Crystal record: Ba2AlGaSn2H2 (P3m1)

This crystal was built from BaAlSnH (P3m1; itself a constructed crystal) by making a 1 + 1 superlattice of Al and Ga (0001) planes (on the ordered crystal's own axes).

HSE06: hybrid DFT (VASP), gave the structure
r2SCAN: meta-GGA DFT (VASP), relaxed for itself
PET-MAD-S 1.6: machine-learned potential, relaxed for itself

Computing times, on virtual CPUs of a shared Intel Xeon server
Method | k-points | One run
HSE06 (VASP) | 4×4×2 | not given
r2SCAN (VASP) | 7×7×3 | not given
r2SCAN+D3(BJ) (GPAW) | 7×7×3 | 6.1 min on 2 CPUs
TASK (GPAW) | 7×7×3 | 3.2 min on 2 CPUs
HSE03 (VASP) | 4×4×2 | not given
PET-MAD-S 1.6 | n/a | under 1 s on 1 CPU
One run is the wall time to compute the 8-atom cell from scratch, at fixed geometry with those k-points, plus any analysis of its bands, orbitals and charges, which differs between methods. Semilocal runs correct the energies, forces and stresses of HSE06 (VASP) for a coarse k-mesh, and a single run's time leaves them out.

The HSE06 k-mesh is coarse, which can put its gap about 0.05 eV off.

Trigonal, P3m1 (No. 156), with a = 4.575 Å, c = 10.705 Å
H 1a (0, 0, 0.0502), 1a (0, 0, 0.5565)
Ga 1a (0, 0, 0.2114)
Al 1a (0, 0, 0.7177)
Sn 1b (1/3, 2/3, 0.2736), 1b (1/3, 2/3, 0.7732)
Ba 1c (2/3, 1/3, 0.0023), 1c (2/3, 1/3, 0.5029)

Property | Method and value
Band gap (eV) | HSE06 gives 1.02, r2SCAN gives 0.70
Formation energy (eV/atom) | HSE06 gives −0.585, r2SCAN gives −0.621, PET-MAD-S 1.6 gives −0.621
Volume per atom (Å³) | HSE06 gives 24.26, r2SCAN gives 24.34, PET-MAD-S 1.6 gives 24.23
Bulk modulus (GPa) | PET-MAD-S 1.6 gives 42
Harmonic-mean electron mass (m_e) | r2SCAN gives 0.077

In HSE06 the gap is nearly direct in this ordered cell; the valence edge is mainly Sn p. AM05 in the program Quantum ESPRESSO disagrees on the band gap, giving 0.43 eV.

At 0 K, PET-MAD-S 1.6 finds no imaginary vibration in a supercell of 32 atoms.